Relaxed surfaces of AlFe2Co3 (P-3m1)

Miller indices refer to the conventional cell with roughly a = 4.0 Å, c = 4.9 Å. A slab's termination, or an adsorbate's site, needn't be the most stable one. Unless it was free, the lattice is the bulk crystal's, which may come from another functional.

A (01-12) slab (6 Al, 18 Co and 12 Fe atoms, net moment 61.3 μB), relaxed in r2SCAN:
36
Lattice="4.0014 0 0 0 8.506 0 0 0 24.2591" pbc="T T F"
Al 0 8.493 7.036
Co 2.001 1.424 7.122
Co 2.001 4.256 7.133
Fe 0 5.669 7.139
Fe 0 2.808 7.196
Co 2.001 7.038 7.184
Fe 2.001 0 9.08
Al 2.001 2.818 9.127
Co 0 4.26 9.09
Fe 2.001 5.639 9.128
Co 0 7.079 9.112
Co 0 1.37 9.152
Co 2.001 1.391 11.125
Fe 0 2.826 11.107
Al 0 5.65 11.13
Co 2.001 7.085 11.089
Fe 0 8.46 11.149
Co 2.001 4.204 11.164
Co 0 1.407 13.095
Co 0 4.22 13.134
Fe 2.001 5.658 13.11
Al 2.001 8.468 13.129
Fe 2.001 2.786 13.152
Co 0 7.033 13.17
Al 0 2.793 15.132
Co 2.001 4.242 15.107
Co 2.001 7.038 15.147
Fe 0 8.479 15.131
Co 2.001 1.352 15.169
Fe 0 5.611 15.179
Co 0 1.355 17.126
Fe 2.001 2.803 17.063
Co 0 4.188 17.137
Co 0 7.08 17.075
Fe 2.001 8.448 17.121
Al 2.001 5.625 17.223

A (01-11) slab (8 Al, 24 Co and 16 Fe atoms, net moment 82.3 μB), relaxed in r2SCAN:
48
Lattice="4.0014 0 0 0 12.0544 0 0 0 25.4811" pbc="T T F"
Co 0 2.132 7.178
Fe 2.001 3.449 7.659
Fe 0 9.297 7.688
Co 0 4.696 8.135
Co 2.001 10.625 8.107
Al 2.001 6.118 8.418
Al 0 12.035 8.457
Co 2.001 1.37 8.849
Co 0 7.362 9.007
Fe 0 2.65 9.445
Fe 2.001 8.628 9.391
Co 2.001 4.035 9.931
Co 0 10.019 9.91
Fe 2.001 11.392 10.344
Fe 0 5.366 10.402
Co 0 0.609 10.855
Co 2.001 6.637 10.891
Al 2.001 1.988 11.286
Al 0 8.013 11.343
Co 0 3.36 11.788
Co 2.001 9.388 11.755
Fe 2.001 4.644 12.315
Fe 0 10.661 12.284
Co 2.001 12.03 12.713
Co 0 6.001 12.768
Fe 0 1.333 13.166
Fe 2.001 7.371 13.197
Co 2.001 2.617 13.694
Co 0 8.644 13.726
Al 2.001 10.018 14.138
Al 0 3.989 14.195
Co 2.001 5.368 14.626
Co 0 11.395 14.59
Fe 2.001 0.611 15.079
Fe 0 6.639 15.137
Co 0 1.942 15.55
Co 2.001 8.012 15.571
Fe 2.001 3.327 16.036
Fe 0 9.403 16.09
Co 2.001 10.669 16.474
Co 0 4.607 16.632
Al 2.001 5.996 17.024
Al 0 11.914 17.063
Co 2.001 1.281 17.346
Co 0 7.407 17.374
Fe 0 2.528 17.822
Fe 2.001 8.735 17.793
Co 2.001 3.845 18.303
